Relaxed surfaces of ZrIrRh4 (Cmmm)

Miller indices refer to the conventional cell with roughly a = 3.9 Å, b = 11.7 Å, c = 3.9 Å. A slab's termination, or an adsorbate's site, needn't be the most stable one. Unless it was free, the lattice is the bulk crystal's, which may come from another functional.

A (131) slab (5 Ir, 20 Rh and 5 Zr atoms), relaxed in r2SCAN:
30
Lattice="5.5106 0 0 -1.3717 7.1681 0 0 0 24.0626" pbc="T T F"
Zr 2.757 1.593 7.513
Ir 0.012 1.571 7.586
Rh 4.163 3.969 7.629
Rh -0.012 6.344 7.585
Rh 2.814 6.341 7.568
Rh 1.37 3.999 7.656
Ir 2.766 0.012 9.75
Rh 1.401 2.361 9.768
Rh 4.114 2.401 9.806
Rh 0.013 4.742 9.791
Rh 2.748 4.758 9.75
Zr 4.141 7.148 9.777
Rh 4.139 0.804 12.017
Rh 2.752 3.142 11.983
Rh -0.008 3.187 12.045
Zr 1.38 5.579 12.031
Ir 4.135 5.579 12.031
Rh 1.379 0.848 12.079
Rh 0.017 1.59 14.256
Rh 2.73 1.63 14.295
Ir 1.365 3.978 14.313
Zr 4.128 4.011 14.285
Rh 0.011 6.401 14.312
Rh 2.746 6.417 14.271
Rh 5.479 0.022 16.434
Rh 1.389 7.16 16.407
Zr 1.374 2.398 16.55
Ir 4.119 2.42 16.477
Rh -0.054 4.818 16.494
Rh 2.771 4.815 16.478

A (010) slab (3 Ir, 12 Rh and 3 Zr atoms), relaxed in r2SCAN:
18
Lattice="3.8938 0 0 0 3.8994 0 0 0 30.7179" pbc="T T F"
Rh 1.947 0 7.62
Rh 0 1.95 7.611
Zr 0 0 9.479
Ir 1.947 1.95 9.515
Rh 1.947 0 11.507
Rh 0 1.95 11.457
Rh 0 0 13.393
Rh 1.947 1.95 13.36
Ir 1.947 0 15.359
Zr 0 1.95 15.359
Rh 0 0 17.325
Rh 1.947 1.95 17.358
Rh 1.947 0 19.211
Rh 0 1.95 19.261
Zr 0 0 21.239
Ir 1.947 1.95 21.203
Rh 1.947 0 23.098
Rh 0 1.95 23.107

A (151) slab (6 Ir, 24 Rh and 6 Zr atoms), relaxed in r2SCAN:
36
Lattice="5.5106 0 0 1.3876 9.0415 0 0 0 25.19" pbc="T T F"
Rh 2.764 8.929 7.626
Rh 5.521 8.957 7.627
Zr 2.757 2.147 8.13
Ir 5.524 2.117 8.234
Rh 4.142 4.381 8.84
Rh 1.365 4.429 8.879
Rh 2.8 6.683 9.267
Rh 5.513 6.684 9.295
Ir 2.754 0.022 9.883
Zr 6.893 9.016 9.923
Rh 1.401 2.309 10.522
Rh 4.112 2.34 10.559
Rh 2.736 4.635 11.094
Rh 5.526 4.599 11.138
Zr 4.144 6.936 11.631
Ir 1.393 6.931 11.711
Rh 4.134 0.225 12.27
Rh 1.381 0.252 12.338
Rh 2.75 2.492 12.852
Rh 5.507 2.519 12.92
Ir 4.125 4.855 13.479
Zr 1.375 4.85 13.559
Rh 2.782 7.15 14.096
Rh 5.504 7.187 14.052
Rh 5.529 0.404 14.631
Rh 2.73 0.435 14.668
Ir 1.377 2.722 15.307
Zr 4.136 2.77 15.267
Rh 2.719 5.102 15.923
Rh 5.516 5.101 15.895
Rh 1.377 7.404 16.35
Rh 4.153 7.357 16.311
Ir 4.117 0.627 16.956
Zr 1.374 0.597 17.06
Rh 5.508 2.828 17.563
Rh 2.755 2.857 17.564

A (111) slab (5 Ir, 20 Rh and 5 Zr atoms), relaxed in r2SCAN:
30
Lattice="5.5106 0 0 1.3796 6.0165 0 0 0 27.5119" pbc="T T F"
Rh 4.137 2.184 7.623
Rh 1.376 2.182 7.675
Zr 5.51 0 8.385
Ir 2.771 0.035 8.492
Rh 2.805 3.831 9.242
Rh 5.482 3.809 9.174
Rh 1.355 1.627 10.206
Rh 4.148 1.565 10.193
Ir 1.38 5.374 11.055
Zr 4.131 5.385 11.109
Rh 5.509 3.108 11.934
Rh 2.745 3.165 11.978
Rh 1.37 0.955 12.867
Rh 4.13 1.008 12.877
Zr 1.372 4.755 13.756
Ir 4.127 4.755 13.756
Rh 2.744 2.485 14.635
Rh 5.504 2.538 14.645
Rh 4.129 0.328 15.534
Rh 1.365 0.385 15.578
Zr 4.123 4.124 16.403
Ir 1.364 4.135 16.457
Rh 2.726 1.928 17.319
Rh 5.519 1.866 17.306
Rh 2.772 5.701 18.338
Rh 5.449 5.678 18.27
Ir 4.103 3.457 19.02
Zr 1.365 3.493 19.127
Rh 5.498 1.311 19.837
Rh 2.738 1.309 19.889
